Relaxed structures from a DFT study of CH3Br adsorbed on Si-terminated TaSi2(10-12)

They can include metastable forms and reference structures, such as a clean host or a free molecule. Learned potentials proposed many of the starting structures, and made any amorphous part.

A slab (BrCH3Si60Ta27), relaxed in rev-vdW-DF2 with the first 45 atoms held:
92
Lattice="14.3049 0 0 -4.6427 10.6756 0 0 0 25" pbc="T T F"
Si 10.787 1.638 6
Si 6.519 2.264 6.038
Si -0.298 5.197 6
Si 9.74 5.822 6.038
Si 2.923 8.755 6
Si -1.344 9.381 6.038
Si 13.721 0.529 6.488
Si 2.636 4.087 6.488
Si 5.857 7.646 6.488
Ta 8.317 0.564 6.88
Si 4.068 1.101 6.86
Ta 11.538 4.123 6.88
Si 7.289 4.66 6.86
Ta 0.454 7.681 6.88
Si 10.509 8.218 6.86
Ta 0.257 3.004 7.31
Ta 3.478 6.563 7.31
Ta 6.698 10.121 7.31
Ta 1.67 0.107 7.74
Ta 4.891 3.665 7.74
Ta 8.112 7.224 7.74
Si 9.069 3.049 7.759
Si -2.015 6.607 7.759
Si 1.205 10.166 7.759
Si 12.182 1.921 8.132
Si 1.098 5.48 8.132
Si 4.319 9.038 8.132
Si 6.761 2.045 8.581
Si 2.493 2.671 8.62
Si 9.981 5.604 8.581
Si 5.714 6.229 8.62
Si -1.103 9.162 8.581
Si 8.935 9.788 8.62
Si 9.695 0.936 9.069
Si -1.389 4.494 9.069
Si 1.831 8.053 9.069
Si 0.042 1.508 9.442
Si 3.263 5.067 9.442
Si 6.483 8.625 9.442
Ta 4.291 0.971 9.461
Ta 7.512 4.53 9.461
Ta 10.733 8.088 9.461
Ta 10.536 3.411 9.891
Ta -0.548 6.97 9.891
Ta 2.672 10.528 9.891
Ta 11.95 0.512 10.304
Si 5.043 3.436 10.312
Ta 0.865 4.07 10.301
Si 8.286 7.004 10.333
Ta 4.079 7.634 10.296
Si -2.822 10.553 10.313
Si 8.179 2.327 10.697
Si 11.389 5.889 10.708
Si 0.313 9.442 10.694
Si 12.774 3.082 11.175
Si 5.902 5.995 11.196
Si 1.696 6.642 11.168
Si 4.91 10.206 11.176
Si 2.702 2.455 11.259
Si 9.14 9.558 11.265
Si 5.649 1.356 11.711
Si 8.858 4.926 11.744
Si -2.226 8.465 11.73
Ta 0.286 1.411 12.019
Ta 3.504 4.964 12.02
Ta 6.707 8.517 12.018
Si 10.398 1.921 12.204
Si -0.665 5.466 12.186
Si 2.54 9.039 12.203
Ta 3.327 0.226 12.387
Ta 6.54 3.781 12.39
Ta 9.755 7.347 12.472
Ta 7.91 0.914 12.839
Ta 11.137 4.461 12.839
Ta 0.055 8.028 12.833
Si 12.198 0.246 12.945
Si 1.131 3.816 12.944
Si 4.351 7.366 12.933
Si 4.16 2.664 13.239
Si 7.225 6.228 13.204
Si -3.687 9.828 13.224
Si 12.739 2.606 13.576
Si 8.875 3.295 13.622
Si 1.685 6.2 13.567
Si -2.151 6.824 13.601
Si 4.862 9.732 13.576
Si 1.006 10.429 13.616
Br 9.385 7.009 15.449
H 7.319 8.445 15.52
H 8.805 9.413 15.89
C 8.249 8.492 16.095
H 8.093 8.321 17.163

A slab (BrCH3Si60Ta27), relaxed in rev-vdW-DF2 with the first 45 atoms held:
92
Lattice="14.3049 0 0 -4.6427 10.6756 0 0 0 25" pbc="T T F"
Si 10.787 1.638 6
Si 6.519 2.264 6.038
Si -0.298 5.197 6
Si 9.74 5.822 6.038
Si 2.923 8.755 6
Si -1.344 9.381 6.038
Si 13.721 0.529 6.488
Si 2.636 4.087 6.488
Si 5.857 7.646 6.488
Ta 8.317 0.564 6.88
Si 4.068 1.101 6.86
Ta 11.538 4.123 6.88
Si 7.289 4.66 6.86
Ta 0.454 7.681 6.88
Si 10.509 8.218 6.86
Ta 0.257 3.004 7.31
Ta 3.478 6.563 7.31
Ta 6.698 10.121 7.31
Ta 1.67 0.107 7.74
Ta 4.891 3.665 7.74
Ta 8.112 7.224 7.74
Si 9.069 3.049 7.759
Si -2.015 6.607 7.759
Si 1.205 10.166 7.759
Si 12.182 1.921 8.132
Si 1.098 5.48 8.132
Si 4.319 9.038 8.132
Si 6.761 2.045 8.581
Si 2.493 2.671 8.62
Si 9.981 5.604 8.581
Si 5.714 6.229 8.62
Si -1.103 9.162 8.581
Si 8.935 9.788 8.62
Si 9.695 0.936 9.069
Si -1.389 4.494 9.069
Si 1.831 8.053 9.069
Si 0.042 1.508 9.442
Si 3.263 5.067 9.442
Si 6.483 8.625 9.442
Ta 4.291 0.971 9.461
Ta 7.512 4.53 9.461
Ta 10.733 8.088 9.461
Ta 10.536 3.411 9.891
Ta -0.548 6.97 9.891
Ta 2.672 10.528 9.891
Ta 11.95 0.516 10.303
Si 5.046 3.452 10.307
Ta 0.864 4.076 10.303
Si 8.264 7.001 10.307
Ta 4.083 7.636 10.306
Si -2.816 10.56 10.31
Si 8.18 2.327 10.693
Si 11.4 5.884 10.695
Si 0.317 9.439 10.727
Si 2.708 2.463 11.246
Si 12.78 3.082 11.173
Si 1.687 6.657 11.189
Si 4.914 10.201 11.172
Si 5.927 6.025 11.256
Si 9.146 9.582 11.255
Si 5.662 1.38 11.681
Si 8.869 4.922 11.715
Si -2.194 8.479 11.718
Ta 0.293 1.412 12.023
Ta 3.515 4.968 12.015
Ta 6.733 8.531 12.023
Si 10.405 1.925 12.206
Si -0.67 5.481 12.215
Si 2.536 9.051 12.235
Ta 3.327 0.247 12.386
Ta 6.546 3.798 12.382
Ta 9.764 7.352 12.371
Ta 7.919 0.925 12.84
Ta 11.133 4.465 12.836
Si 12.218 0.26 12.944
Si 1.138 3.79 12.945
Si 4.355 7.385 12.944
Ta 0.063 8.033 12.926
Si 4.153 2.676 13.232
Si 7.37 6.228 13.241
Si -3.696 9.786 13.231
Si 12.749 2.631 13.574
Si 8.864 3.315 13.619
Si 1.699 6.129 13.565
Si -2.263 6.842 13.574
Si 4.904 9.769 13.575
Si 0.998 10.526 13.589
Br 0.287 8.149 15.798
H -0.966 10.324 16.066
H -2.083 8.902 16.196
C -1.131 9.339 16.513
H -1.008 9.342 17.599

A slab (BrCH3Si60Ta27), relaxed in rev-vdW-DF2 with the first 45 atoms held:
92
Lattice="14.3049 0 0 -4.6427 10.6756 0 0 0 25" pbc="T T F"
Si 10.787 1.638 6
Si 6.519 2.264 6.038
Si -0.298 5.197 6
Si 9.74 5.822 6.038
Si 2.923 8.755 6
Si -1.344 9.381 6.038
Si 13.721 0.529 6.488
Si 2.636 4.087 6.488
Si 5.857 7.646 6.488
Ta 8.317 0.564 6.88
Si 4.068 1.101 6.86
Ta 11.538 4.123 6.88
Si 7.289 4.66 6.86
Ta 0.454 7.681 6.88
Si 10.509 8.218 6.86
Ta 0.257 3.004 7.31
Ta 3.478 6.563 7.31
Ta 6.698 10.121 7.31
Ta 1.67 0.107 7.74
Ta 4.891 3.665 7.74
Ta 8.112 7.224 7.74
Si 9.069 3.049 7.759
Si -2.015 6.607 7.759
Si 1.205 10.166 7.759
Si 12.182 1.921 8.132
Si 1.098 5.48 8.132
Si 4.319 9.038 8.132
Si 6.761 2.045 8.581
Si 2.493 2.671 8.62
Si 9.981 5.604 8.581
Si 5.714 6.229 8.62
Si -1.103 9.162 8.581
Si 8.935 9.788 8.62
Si 9.695 0.936 9.069
Si -1.389 4.494 9.069
Si 1.831 8.053 9.069
Si 0.042 1.508 9.442
Si 3.263 5.067 9.442
Si 6.483 8.625 9.442
Ta 4.291 0.971 9.461
Ta 7.512 4.53 9.461
Ta 10.733 8.088 9.461
Ta 10.536 3.411 9.891
Ta -0.548 6.97 9.891
Ta 2.672 10.528 9.891
Ta 11.949 0.516 10.303
Si 5.047 3.452 10.306
Ta 0.864 4.077 10.303
Si 8.264 7.001 10.305
Ta 4.083 7.637 10.306
Si -2.816 10.56 10.308
Si 8.18 2.329 10.692
Si 11.4 5.883 10.695
Si 0.318 9.438 10.728
Si 2.704 2.464 11.247
Si 12.78 3.082 11.174
Si 1.686 6.654 11.183
Si 4.915 10.201 11.171
Si 5.927 6.024 11.254
Si 9.145 9.583 11.253
Si 5.662 1.381 11.68
Si 8.869 4.922 11.714
Si -2.192 8.48 11.717
Ta 0.292 1.411 12.022
Ta 3.516 4.968 12.012
Ta 6.733 8.531 12.023
Si 10.406 1.923 12.206
Si -0.67 5.481 12.219
Si 2.538 9.049 12.234
Ta 3.324 0.249 12.381
Ta 6.546 3.798 12.381
Ta 9.76 7.354 12.369
Ta 7.916 0.922 12.836
Ta 11.132 4.462 12.836
Si 12.22 0.259 12.945
Si 1.142 3.794 12.945
Si 4.361 7.382 12.944
Ta 0.062 8.034 12.938
Si 4.155 2.675 13.23
Si 7.37 6.228 13.24
Si -3.7 9.789 13.23
Si 12.749 2.629 13.575
Si 8.863 3.313 13.617
Si 1.716 6.147 13.558
Si -2.279 6.838 13.572
Si 4.902 9.768 13.573
Si 0.994 10.523 13.587
Br -0.231 8.141 15.762
H 2.221 7.816 16.251
H 1.797 9.58 16.279
C 1.52 8.575 16.613
H 1.357 8.52 17.692

A slab (BrCH3Si60Ta27), relaxed in rev-vdW-DF2 with the first 45 atoms held:
92
Lattice="14.3049 0 0 -4.6427 10.6756 0 0 0 25" pbc="T T F"
Si 10.787 1.638 6
Si 6.519 2.264 6.038
Si -0.298 5.197 6
Si 9.74 5.822 6.038
Si 2.923 8.755 6
Si -1.344 9.381 6.038
Si 13.721 0.529 6.488
Si 2.636 4.087 6.488
Si 5.857 7.646 6.488
Ta 8.317 0.564 6.88
Si 4.068 1.101 6.86
Ta 11.538 4.123 6.88
Si 7.289 4.66 6.86
Ta 0.454 7.681 6.88
Si 10.509 8.218 6.86
Ta 0.257 3.004 7.31
Ta 3.478 6.563 7.31
Ta 6.698 10.121 7.31
Ta 1.67 0.107 7.74
Ta 4.891 3.665 7.74
Ta 8.112 7.224 7.74
Si 9.069 3.049 7.759
Si -2.015 6.607 7.759
Si 1.205 10.166 7.759
Si 12.182 1.921 8.132
Si 1.098 5.48 8.132
Si 4.319 9.038 8.132
Si 6.761 2.045 8.581
Si 2.493 2.671 8.62
Si 9.981 5.604 8.581
Si 5.714 6.229 8.62
Si -1.103 9.162 8.581
Si 8.935 9.788 8.62
Si 9.695 0.936 9.069
Si -1.389 4.494 9.069
Si 1.831 8.053 9.069
Si 0.042 1.508 9.442
Si 3.263 5.067 9.442
Si 6.483 8.625 9.442
Ta 4.291 0.971 9.461
Ta 7.512 4.53 9.461
Ta 10.733 8.088 9.461
Ta 10.536 3.411 9.891
Ta -0.548 6.97 9.891
Ta 2.672 10.528 9.891
Ta 11.946 0.519 10.306
Si 5.047 3.443 10.308
Ta 0.865 4.075 10.303
Si 8.268 7.011 10.306
Ta 4.085 7.636 10.303
Si -2.821 10.56 10.305
Si 8.181 2.321 10.728
Si 11.401 5.887 10.692
Si 0.316 9.442 10.695
Si 12.778 3.084 11.171
Si 5.925 6.023 11.248
Si 1.696 6.641 11.174
Si 4.907 10.212 11.184
Si 2.704 2.466 11.252
Si 9.148 9.583 11.254
Si 5.671 1.363 11.717
Si 8.882 4.939 11.681
Si -2.216 8.481 11.714
Ta 0.292 1.414 12.023
Ta 3.513 4.97 12.023
Ta 6.736 8.527 12.012
Si 10.402 1.932 12.234
Si -0.678 5.481 12.206
Si 2.551 9.04 12.219
Ta 3.318 0.237 12.369
Ta 6.545 3.808 12.381
Ta 9.767 7.357 12.381
Ta 11.137 4.481 12.836
Ta 0.047 8.02 12.835
Si 12.224 0.265 12.944
Ta 7.925 0.917 12.938
Si 1.137 3.818 12.945
Si 4.363 7.353 12.945
Si 4.163 2.672 13.23
Si 7.376 6.234 13.23
Si -3.715 9.786 13.24
Si 12.764 2.65 13.573
Si 8.858 3.405 13.588
Si 1.665 6.188 13.575
Si -2.221 6.872 13.617
Si 4.938 9.708 13.559
Si 0.94 10.395 13.571
Br 7.608 1.024 15.76
H 10.064 0.751 16.269
H 9.594 2.502 16.324
C 9.339 1.485 16.636
H 9.166 1.406 17.713

A slab (BrCH3Si60Ta27), relaxed in rev-vdW-DF2 with the first 45 atoms held:
92
Lattice="14.3049 0 0 -4.6427 10.6756 0 0 0 25" pbc="T T F"
Si 10.787 1.638 6
Si 6.519 2.264 6.038
Si -0.298 5.197 6
Si 9.74 5.822 6.038
Si 2.923 8.755 6
Si -1.344 9.381 6.038
Si 13.721 0.529 6.488
Si 2.636 4.087 6.488
Si 5.857 7.646 6.488
Ta 8.317 0.564 6.88
Si 4.068 1.101 6.86
Ta 11.538 4.123 6.88
Si 7.289 4.66 6.86
Ta 0.454 7.681 6.88
Si 10.509 8.218 6.86
Ta 0.257 3.004 7.31
Ta 3.478 6.563 7.31
Ta 6.698 10.121 7.31
Ta 1.67 0.107 7.74
Ta 4.891 3.665 7.74
Ta 8.112 7.224 7.74
Si 9.069 3.049 7.759
Si -2.015 6.607 7.759
Si 1.205 10.166 7.759
Si 12.182 1.921 8.132
Si 1.098 5.48 8.132
Si 4.319 9.038 8.132
Si 6.761 2.045 8.581
Si 2.493 2.671 8.62
Si 9.981 5.604 8.581
Si 5.714 6.229 8.62
Si -1.103 9.162 8.581
Si 8.935 9.788 8.62
Si 9.695 0.936 9.069
Si -1.389 4.494 9.069
Si 1.831 8.053 9.069
Si 0.042 1.508 9.442
Si 3.263 5.067 9.442
Si 6.483 8.625 9.442
Ta 4.291 0.971 9.461
Ta 7.512 4.53 9.461
Ta 10.733 8.088 9.461
Ta 10.536 3.411 9.891
Ta -0.548 6.97 9.891
Ta 2.672 10.528 9.891
Ta 11.949 0.515 10.302
Si 5.047 3.44 10.311
Ta 0.866 4.075 10.303
Si 8.269 7.002 10.312
Ta 4.086 7.63 10.3
Si -2.817 10.559 10.313
Si 8.179 2.325 10.697
Si 11.402 5.884 10.697
Si 0.314 9.441 10.698
Si 12.778 3.085 11.174
Si 1.69 6.638 11.168
Si 4.914 10.2 11.174
Si 2.7 2.461 11.264
Si 5.923 6.019 11.26
Si 9.143 9.577 11.26
Si 5.647 1.359 11.717
Si 8.869 4.919 11.714
Si -2.211 8.477 11.716
Ta 0.289 1.413 12.024
Ta 3.51 4.97 12.018
Ta 6.729 8.527 12.026
Si 10.404 1.926 12.212
Si -0.684 5.483 12.204
Si 2.538 9.045 12.207
Ta 3.324 0.23 12.388
Ta 6.545 3.788 12.383
Ta 9.769 7.347 12.387
Ta 7.912 0.915 12.84
Ta 11.134 4.474 12.839
Ta 0.059 8.026 12.837
Si 12.212 0.268 12.943
Si 1.128 3.846 12.944
Si 4.334 7.39 12.937
Si 4.157 2.668 13.241
Si 7.379 6.226 13.238
Si -3.706 9.786 13.237
Si 12.769 2.651 13.577
Si 8.866 3.314 13.62
Si 1.73 6.232 13.592
Si -2.211 6.871 13.623
Si 4.904 9.769 13.578
Si 1.004 10.425 13.623
H 4.996 5.013 15.458
H 5.027 6.605 16.316
C 4.721 5.557 16.367
Br 2.761 5.527 16.489
H 5.102 5.064 17.265
